Relaxed point defects in AgCa3O4 (Pm-3m)

Each is one defect in a periodic cell, named by the atoms that it adds and removes. Nearby atoms may have rearranged, and its site needn't be the most stable one. Unless it was free, the lattice is the bulk crystal's, which may come from another functional.

One interstitial He atom (Ag2Ca6HeO8), relaxed in r2SCAN with the lattice free:
17
Lattice="4.8117 4.8116 -0.0019 0.0211 4.7889 4.8441 4.7679 -4.7679 0" pbc="T T T"
Ca 2.409 -2.363 0.021
O 6.901 0.044 0.004
O 4.816 2.129 0.004
He 1.248 1.244 1.071
O 4.733 4.729 2.14
Ca 7.222 4.819 2.44
Ca 4.823 7.218 2.44
O 2.443 2.439 2.507
Ca 4.798 2.411 2.468
O 7.218 2.446 2.456
Ca 2.415 4.794 2.468
O 4.761 -0.012 2.724
Ca 7.261 2.489 4.823
O 4.809 2.743 4.843
Ag 9.453 4.681 4.832
O 2.748 4.805 4.843
Ag 4.827 4.822 4.839
